Relaxed surfaces of Hf2ZrN2 (R-3m)

Miller indices refer to the conventional cell with roughly a = 3.2 Å, c = 23.0 Å. A slab's termination, or an adsorbate's site, needn't be the most stable one. Unless it was free, the lattice is the bulk crystal's, which may come from another functional.

A (01-15) slab (12 Hf, 12 N and 6 Zr atoms), relaxed in LDA:
30
Lattice="3.1896 0 0 1.5948 8.936 0 0 0 27.3487" pbc="T T F"
N 3.187 4.868 7.622
Hf 1.591 6.299 7.597
N 3.188 1.627 7.824
Zr 1.593 3.261 7.865
Hf 1.594 0.207 8.056
Hf 3.188 4.99 9.903
N 1.594 3.446 10.014
N 1.594 0.215 10.21
Zr 3.188 1.837 10.161
Hf 1.596 7.587 10.359
Hf 1.594 3.537 12.217
N 3.189 2.011 12.41
Zr 1.595 0.39 12.485
N 1.595 7.719 12.588
Hf 3.19 6.196 12.749
Hf 3.189 2.11 14.599
N 1.595 0.588 14.761
N 3.19 6.296 14.939
Zr 1.595 7.917 14.864
Hf 1.596 4.77 15.132
Hf 1.594 0.72 16.99
N 1.596 8.092 17.139
Zr 3.191 6.47 17.187
N 1.596 4.861 17.335
Hf 3.192 3.317 17.446
Hf 1.595 8.1 19.293
Zr 1.597 5.046 19.483
N 3.191 6.68 19.525
N 3.192 3.439 19.727
Hf 1.598 2.008 19.752

A (01-18) slab (12 Hf, 12 N and 6 Zr atoms), relaxed in LDA:
30
Lattice="3.1896 0 0 0 10.6262 0 0 0 25.8594" pbc="T T F"
Hf 0 3.715 7.655
N 1.595 5.142 7.683
Zr 0 6.759 8.07
N 1.595 8.379 8.155
Hf 0 9.8 8.422
Hf 1.595 1.724 9.516
N 0 3.271 9.692
Zr 1.595 4.866 10.008
N 0 6.482 10.207
Hf 1.595 8.014 10.416
Hf 0 10.447 11.441
N 1.595 1.361 11.681
Zr 0 2.955 11.932
N 1.595 4.55 12.249
Hf 0 6.084 12.379
Hf 1.595 8.561 13.481
N 0 10.095 13.611
Zr 1.595 1.064 13.927
N 0 2.658 14.179
Hf 1.595 4.198 14.419
Hf 0 6.631 15.444
N 1.595 8.163 15.653
Zr 0 9.779 15.851
N 1.595 0.748 16.168
Hf 0 2.295 16.343
Hf 1.595 4.845 17.437
N 0 6.266 17.704
Zr 1.595 7.886 17.789
Hf 1.595 0.304 18.204
N 0 9.503 18.176

A (0 1 -1 11) slab (14 Hf, 14 N and 7 Zr atoms), relaxed in LDA:
35
Lattice="3.1896 0 0 1.5948 12.6981 0 0 0 26.8705" pbc="T T F"
Hf 3.19 3.14 7.685
N 1.595 4.544 7.93
Zr 3.19 6.05 8.563
N 1.595 7.638 8.907
Hf 1.595 0.816 9.182
Hf 3.19 8.998 9.376
N 3.19 2.302 9.613
Zr 1.595 3.849 10.17
N 3.19 5.425 10.626
Hf 1.595 11.344 10.845
Hf 1.595 6.917 11.069
N 1.595 0.114 11.249
Zr 3.19 1.641 11.768
N 1.595 3.18 12.328
Hf 3.19 9.155 12.453
Hf 3.19 4.678 12.692
N 1.595 10.641 12.919
Zr 3.19 12.176 13.435
N 3.19 1.013 13.952
Hf 1.595 6.977 14.178
Hf 1.595 2.5 14.418
N 3.19 8.474 14.542
Zr 1.595 10.013 15.103
N 3.19 11.541 15.621
Hf 3.19 4.738 15.801
Hf 3.19 0.311 16.025
N 1.595 6.23 16.244
Zr 3.19 7.805 16.701
N 1.595 9.353 17.257
Hf 1.595 2.656 17.494
Hf 3.19 10.838 17.688
N 3.19 4.016 17.963
Zr 1.595 5.604 18.308
N 3.19 7.111 18.94
Hf 1.595 8.514 19.186

A (1 1 -2 15) slab (20 Hf, 20 N and 10 Zr atoms), relaxed in LDA:
50
Lattice="5.5246 0 0 -0.9208 11.0564 0 0 0 25.6583" pbc="T T F"
Hf 0.81 1.154 7.635
N 4.431 10.435 7.813
Zr 3.545 8.354 8.032
N 2.645 6.298 8.095
Hf 1.828 4.367 8.331
Hf 3.597 0.155 8.7
N 1.874 9.206 8.873
N 0.055 5.063 9.116
Zr 0.95 7.158 9.104
Hf 4.649 3.075 9.333
Hf 0.008 10.028 9.662
N 4.548 8.089 9.906
Zr 3.747 6 10.034
N 2.777 3.952 10.177
Hf 1.841 1.927 10.388
Hf 2.761 8.92 10.903
N 1.846 6.923 11.05
Zr 0.947 4.857 11.229
N 0.002 2.791 11.3
Hf 4.592 0.791 11.508
Hf -0.025 7.76 11.91
N 4.613 5.764 12.155
Zr 3.681 3.715 12.263
N 2.753 1.648 12.38
Hf 0.917 10.715 12.629
Hf 2.766 6.61 13.03
N 1.851 4.62 13.279
Zr 0.923 2.553 13.395
N -0.009 0.504 13.504
Hf 3.708 9.564 13.748
Hf 0.012 5.477 14.15
Zr 3.656 1.411 14.43
N 4.601 3.477 14.359
N 1.837 10.402 14.608
Hf 0.923 8.405 14.755
Hf 2.763 4.341 15.27
N 1.827 2.316 15.481
Zr 0.857 0.268 15.625
N 4.659 9.236 15.752
Hf 3.675 7.296 15.997
Hf -0.045 3.192 16.325
N 4.549 1.205 16.542
Zr 2.733 10.166 16.554
N 1.809 8.118 16.785
Hf 1.007 6.113 16.958
Hf 2.776 1.9 17.327
Zr 0.138 8.971 17.627
N 1.038 11.026 17.563
N 4.777 6.89 17.845
Hf 3.794 5.114 18.023

A (01-12) slab (12 Hf, 12 N and 6 Zr atoms), relaxed in LDA:
30
Lattice="3.1896 0 0 0 7.877 0 0 0 30.8094" pbc="T T F"
Hf 0 1.466 7.678
N 1.595 0.179 8.044
Zr 0 6.636 8.809
N 1.595 5.136 9.291
Hf 0 3.763 9.812
Hf 1.595 1.028 10.213
N 0 7.462 10.819
Zr 1.595 5.971 11.416
N 0 4.443 11.915
Hf 1.595 3.032 12.551
Hf 0 0.35 12.876
N 1.595 6.821 13.509
Zr 0 5.294 14.063
N 1.595 3.783 14.645
Hf 0 2.375 15.239
Hf 1.595 7.567 15.57
N 0 6.159 16.164
Zr 1.595 4.648 16.746
N 0 3.121 17.3
Hf 1.595 1.715 17.933
Hf 0 6.91 18.259
N 1.595 5.498 18.895
Zr 0 3.971 19.394
N 1.595 2.48 19.99
Hf 0 1.037 20.596
Hf 1.595 6.179 20.997
N 0 4.806 21.518
Zr 1.595 3.306 22.001
N 0 1.886 22.765
Hf 1.595 0.599 23.132

A (0 1 -1 14) slab (16 Hf, 16 N and 8 Zr atoms), relaxed in LDA:
40
Lattice="3.1896 0 0 0 14.9943 0 0 0 27.4096" pbc="T T F"
Hf 0 2.684 7.711
N 1.595 4.051 8.103
Hf 1.595 0.216 8.942
Zr 0 5.473 8.901
N 1.595 7.01 9.419
N 0 1.628 9.525
Hf 0 8.304 10.039
Zr 1.595 3.098 10.254
Hf 0 12.816 10.317
N 0 4.611 10.878
N 1.595 14.216 10.905
Hf 1.595 6.04 11.487
Zr 0 0.694 11.574
Hf 1.595 10.459 11.766
N 1.595 2.167 12.309
N 0 11.873 12.286
Hf 0 3.624 12.842
Zr 1.595 13.341 12.985
Hf 0 8.104 13.112
N 1.595 9.539 13.739
N 0 14.816 13.671
Hf 1.595 1.257 14.297
Zr 0 11.014 14.425
Hf 1.595 5.737 14.568
N 0 7.194 15.101
N 1.595 12.483 15.124
Hf 0 13.896 15.643
Zr 1.595 8.667 15.836
Hf 0 3.321 15.923
N 1.595 4.75 16.531
N 0 10.14 16.505
Hf 1.595 11.539 17.093
Zr 0 6.263 17.156
Hf 1.595 1.057 17.371
N 1.595 7.733 17.885
N 0 2.351 17.99
Zr 1.595 3.888 18.509
Hf 0 9.145 18.468
N 0 5.31 19.306
Hf 1.595 6.676 19.699

A (0001) slab (4 Hf, 4 N and 2 Zr atoms), relaxed in LDA:
10
Lattice="3.1896 0 0 -1.5948 2.7623 0 0 0 27.7934" pbc="T T F"
Hf 0 0 7.532
N 1.595 0.921 8.731
Zr 0 1.842 10.053
N 0 0 11.397
Hf 1.595 0.921 12.645
Hf 0 1.842 15.148
N 0 0 16.397
Zr 1.595 0.921 17.741
N 0 1.842 19.063
Hf 0 0 20.261

A (0 1 -1 17) slab (18 Hf, 18 N and 9 Zr atoms), relaxed in LDA:
45
Lattice="3.1896 0 0 1.5948 17.4263 0 0 0 27.7056" pbc="T T F"
Hf 3.19 2.296 7.722
N 1.595 3.631 8.225
Hf 3.19 17.179 8.755
Zr 3.19 4.983 9.128
N 3.19 1.108 9.456
N 1.595 6.474 9.773
Hf 1.595 14.695 9.946
Zr 1.595 2.513 10.291
Hf 3.19 7.719 10.495
N 3.19 16.032 10.633
N 3.19 3.97 11.029
Hf 3.19 12.185 11.151
Zr 3.19 0.01 11.425
Hf 1.595 5.346 11.756
N 1.595 13.542 11.812
N 1.595 1.419 12.265
Hf 1.595 9.73 12.389
Zr 3.19 14.961 12.621
Hf 3.19 2.824 12.911
N 3.19 11.107 13.026
N 1.595 16.381 13.433
Hf 3.19 7.268 13.532
Zr 1.595 12.521 13.853
Hf 1.595 0.348 14.174
N 1.595 8.662 14.273
N 3.19 13.936 14.679
Hf 1.595 4.793 14.794
Zr 3.19 10.082 15.085
Hf 1.595 15.313 15.317
N 3.19 6.198 15.44
N 1.595 11.501 15.894
Hf 3.19 2.271 15.95
Zr 1.595 7.606 16.281
Hf 3.19 12.858 16.554
N 1.595 3.647 16.676
N 3.19 9.011 17.072
Hf 3.19 17.324 17.21
Zr 3.19 5.104 17.415
Hf 1.595 10.348 17.76
N 3.19 1.142 17.932
N 1.595 6.509 18.25
Zr 1.595 2.633 18.578
Hf 3.19 7.864 18.951
N 3.19 3.986 19.481
Hf 1.595 5.32 19.983

A (0 1 -1 20) slab (20 Hf, 20 N and 10 Zr atoms), relaxed in LDA:
50
Lattice="3.1896 0 0 0 19.9446 0 0 0 27.8733" pbc="T T F"
Hf 0 1.997 7.727
N 1.595 3.3 8.306
Hf 1.595 19.343 8.608
Zr 0 4.597 9.289
N 0 0.709 9.387
Hf 0 16.806 9.656
N 1.595 6.046 10.02
Zr 1.595 2.062 10.302
N 1.595 18.093 10.424
Hf 1.595 14.243 10.729
Hf 0 7.243 10.82
N 0 3.469 11.128
Zr 0 19.447 11.29
N 0 15.545 11.446
Hf 0 11.665 11.756
Hf 1.595 4.799 11.931
N 1.595 0.853 12.212
Zr 1.595 16.904 12.348
N 1.595 12.992 12.502
Hf 1.595 9.131 12.826
Hf 0 2.216 12.937
N 0 18.272 13.232
Zr 0 14.365 13.405
N 0 10.484 13.546
Hf 0 6.608 13.821
Hf 1.595 19.609 14.053
N 1.595 15.732 14.327
Zr 1.595 11.852 14.468
N 1.595 7.945 14.641
Hf 1.595 4.057 14.936
Hf 0 17.086 15.048
N 0 13.225 15.371
Zr 0 9.313 15.526
N 0 5.42 15.662
Hf 0 1.474 15.943
Hf 1.595 14.552 16.117
N 1.595 10.672 16.427
Zr 1.595 6.77 16.584
N 1.595 2.803 16.745
Hf 0 11.974 17.144
Hf 1.595 18.974 17.053
N 0 8.124 17.45
Zr 0 4.21 17.571
N 0 0.226 17.854
Hf 1.595 9.41 18.218
N 1.595 5.564 18.486
Zr 1.595 1.675 18.584
Hf 0 6.873 19.266
N 0 2.972 19.568
Hf 1.595 4.276 20.147
